Monoclinic YLuZn2P2O2 from first principles

YLuZn2P2O2 was derived from LuZnPO (R-3m; itself a constructed crystal) by replacing 50% of the Lu by Y in an ordered pattern.

Structure relaxed by r2SCAN in the program VASP. Also run on that structure: the hybrid HSE06 (VASP). Relaxed separately: PBEsol (VASP).

Computing times, on virtual CPUs of a shared Intel Xeon server
Method | k-points | One run
r2SCAN (VASP) | 6×4×3 | not given
r2SCAN (GPAW) | 6×4×3 | 65 min on 8 CPUs
PBEsol (VASP) | 6×4×3 | not given
HSE06 (VASP) | 4×2×2 | not given
One run is the wall time to compute the 16-atom cell from scratch, at fixed geometry with those k-points, plus any analysis of its bands, orbitals and charges, which differs between methods.

The formation energy's elemental references include orthorhombic P.

Property | Method and value
Band gap (eV) | r2SCAN gives 1.40, HSE06 gives 1.85, PBEsol gives 0.98
Formation energy (eV/atom) | r2SCAN gives −2.080, PBEsol gives −1.905
Volume per atom (Å³) | r2SCAN gives 16.11, PBEsol gives 15.75
Harmonic-mean electron mass (m_e) | r2SCAN gives 0.392, PBEsol gives 0.370
Harmonic-mean hole mass (m_e) | r2SCAN gives 0.36, PBEsol gives 0.34

In r2SCAN the gap is indirect; the valence edge is mainly P p. The hybrid M05-2X in the program VASP has no result, as it failed a test of convergence.

At 0 K, the machine-learned potential MACE-MPA-0+D3(BJ) finds no imaginary vibration in a supercell of 64 atoms.

The crystal is monoclinic (P2/m). Its primitive cell in POSCAR format:
YLuZn2P2O2
1.0
0 -3.8519 0
-0.0023 0 6.6689
-10.036 0 -2.2195
O P Zn Y Lu
4 4 4 2 2
Direct
0 0.8018 0.4158
0.5 0.3092 0.417
0 0.1982 0.5842
0.5 0.6908 0.583
0.5 0.1135 0.8357
0 0.6089 0.834
0.5 0.8865 0.1643
0 0.3911 0.166
0 0.6964 0.087
0.5 0.1972 0.0906
0 0.3036 0.913
0.5 0.8028 0.9094
0 0.8791 0.64
0 0.1209 0.36
0.5 0.3792 0.6372
0.5 0.6208 0.3628